Relaxed surfaces of Sr2CeO4 (Pbam)

Miller indices refer to the conventional cell with roughly a = 6.1 Å, b = 10.3 Å, c = 3.6 Å. A slab's termination, or an adsorbate's site, needn't be the most stable one. Unless it was free, the lattice is the bulk crystal's, which may come from another functional.

A (010) slab (4 Ce, 16 O and 8 Sr atoms), relaxed in r2SCAN+rVV10:
28
Lattice="3.6092 0 0 0 6.1003 0 0 0 34.9847" pbc="T T F"
O 0 4.942 7.943
Sr 1.805 3.538 8.119
O 1.805 1.476 9.375
Ce 0 0.039 9.744
O 1.805 4.768 10.281
Sr 1.805 2.66 11.673
O 0 0.873 11.764
O 0 3.928 12.935
Sr 1.805 5.709 13.053
O 1.805 1.673 14.462
Ce 0 3.057 14.934
O 1.805 4.435 15.371
Sr 1.805 0.386 16.759
O 0 2.165 16.931
O 0 5.215 18.054
Sr 1.805 3.436 18.226
O 1.805 1.385 19.613
Ce 0 0.007 20.05
O 1.805 4.724 20.522
Sr 1.805 2.659 21.932
O 0 0.878 22.049
O 0 3.924 23.22
Sr 1.805 5.71 23.312
O 1.805 1.718 24.703
Ce 0 3.089 25.241
O 1.805 4.527 25.61
Sr 1.805 0.488 26.866
O 0 1.892 27.042

A (111) slab (8 Ce, 32 O and 16 Sr atoms), relaxed in r2SCAN+rVV10:
56
Lattice="7.088 0 0 1.8378 10.7271 0 0 0 26.5164" pbc="T T F"
O 4.352 7.27 7.96
O 7.396 8.89 8.146
Sr 3.858 1.955 8.19
O 2.89 4.102 8.336
Sr 1.965 7.162 8.452
O 1.533 1.543 8.651
Ce 5.365 8.829 8.837
Ce 0.88 3.604 8.912
O 7.193 5.569 9.038
Sr 6.666 0.041 9.186
O 5.823 2.79 9.356
Sr 4.715 5.317 9.403
O 4.132 0.083 9.758
O 3.188 9.205 9.847
O 2.643 6.277 10.742
O 5.567 7.876 10.854
Sr 2.146 0.905 11.08
O 1.056 3.304 11.124
Sr 7.289 6.233 11.454
O 6.769 0.616 11.643
Ce 6.013 2.651 11.757
Ce 3.403 8.042 11.764
O 5.284 4.686 11.869
Sr 6.616 9.871 12.122
O 3.937 1.976 12.467
Sr 2.844 4.393 12.459
O 8.386 8.243 12.743
O 4.171 9.819 12.808
O 7.904 5.339 13.708
O 3.689 6.915 13.773
O 6.3 2.454 14.049
Sr 0.305 0.038 14.057
Sr 5.459 5.287 14.395
O 6.791 10.471 14.647
Ce 4.225 1.78 14.759
Ce 1.585 7.116 14.753
O 3.469 3.814 14.874
Sr 4.786 8.925 15.062
O 2.093 1.127 15.393
Sr 1.004 3.526 15.437
O 6.509 7.282 15.663
O 2.344 8.881 15.774
O 1.799 5.953 16.669
O 6.105 4.348 16.758
Sr 7.36 9.841 17.113
O 4.414 1.64 17.161
Sr 3.571 4.39 17.33
O 4.882 9.589 17.479
Ce 2.27 0.827 17.605
Ce 6.71 6.329 17.679
O 1.617 2.888 17.866
Sr 3.022 7.996 18.064
O 0.26 0.329 18.18
Sr 6.38 2.476 18.327
O 4.679 6.268 18.37
O 7.723 7.888 18.557

A (101) slab (8 Ce, 32 O and 16 Sr atoms), relaxed in r2SCAN+rVV10:
56
Lattice="7.088 0 0 0 10.2676 0 0 0 28.15" pbc="T T F"
O 2.974 5.471 8.162
O 6.972 6.985 8.35
Sr 3.877 3.401 8.54
Ce 0.884 5.223 8.711
Sr 4.587 7.113 8.793
O 1.544 3.133 9.088
O 5.878 4.406 9.465
O 5.465 9.931 9.5
O 2.713 8.345 9.858
Sr 6.672 1.866 10.013
Sr 0.241 8.48 10.276
Ce 3.513 10.246 10.323
O 4.162 2.059 10.621
O 1.057 5.549 10.936
O 1.363 0.523 11.082
O 5.262 7.086 11.233
Sr 2.139 3.263 11.587
Ce 6.017 5.094 11.7
Sr 2.815 6.944 11.933
O 6.783 3.099 12.217
O 3.728 9.864 12.504
O 3.933 4.654 12.595
O 0.818 8.289 12.812
Sr 4.788 1.861 13.14
Ce 1.554 0.011 13.315
Sr 5.474 8.405 13.457
O 2.325 2.001 13.785
O 6.306 5.584 13.959
O 6.557 0.45 14.191
O 3.45 7.135 14.365
Sr 0.3 3.272 14.693
Ce 4.221 5.144 14.835
Sr 0.987 6.995 15.01
O 4.956 3.155 15.338
O 2.047 4.731 15.646
O 1.842 9.788 15.555
O 6.079 8.233 15.933
Sr 2.96 1.81 16.217
Ce 6.846 10.228 16.45
Sr 3.636 8.397 16.563
O 0.512 1.953 16.917
O 4.411 5.656 17.068
O 4.718 0.415 17.214
O 1.613 7.192 17.529
Ce 2.262 5.113 17.827
Sr 5.534 3.346 17.873
Sr 6.19 7 18.137
O 3.061 3.212 18.291
O 0.309 4.797 18.65
O 6.985 9.54 18.685
O 4.23 8.267 19.062
Ce 4.89 0.089 19.439
Sr 1.188 1.979 19.357
Sr 1.897 8.535 19.61
O 5.89 1.852 19.8
O 2.801 0.338 19.988

A (110) slab (4 Ce, 16 O and 8 Sr atoms), relaxed in r2SCAN+rVV10:
28
Lattice="3.6092 0 0 0 11.9431 0 0 0 24.8542" pbc="T T F"
Sr 1.805 11.521 7.996
O 0 4.488 8.147
O 1.805 8.991 8.454
Sr 1.805 5.961 8.582
O 1.805 1.73 8.985
O 0 11.23 9.438
Ce 0 3.019 9.646
Ce 0 9.023 9.882
O 0 6.897 10.137
O 1.805 4.194 10.661
Sr 1.805 0.14 11.172
O 1.805 9.446 11.251
O 0 1.842 11.574
Sr 1.805 6.382 11.919
Sr 1.805 2.965 12.935
O 0 7.506 13.28
O 1.805 11.845 13.603
Sr 1.805 9.208 13.683
O 1.805 5.154 14.194
O 0 2.451 14.718
Ce 0 0.325 14.972
Ce 0 6.329 15.208
O 0 10.061 15.416
O 1.805 7.618 15.869
Sr 1.805 3.386 16.272
O 1.805 0.357 16.4
O 0 4.86 16.707
Sr 1.805 9.77 16.858
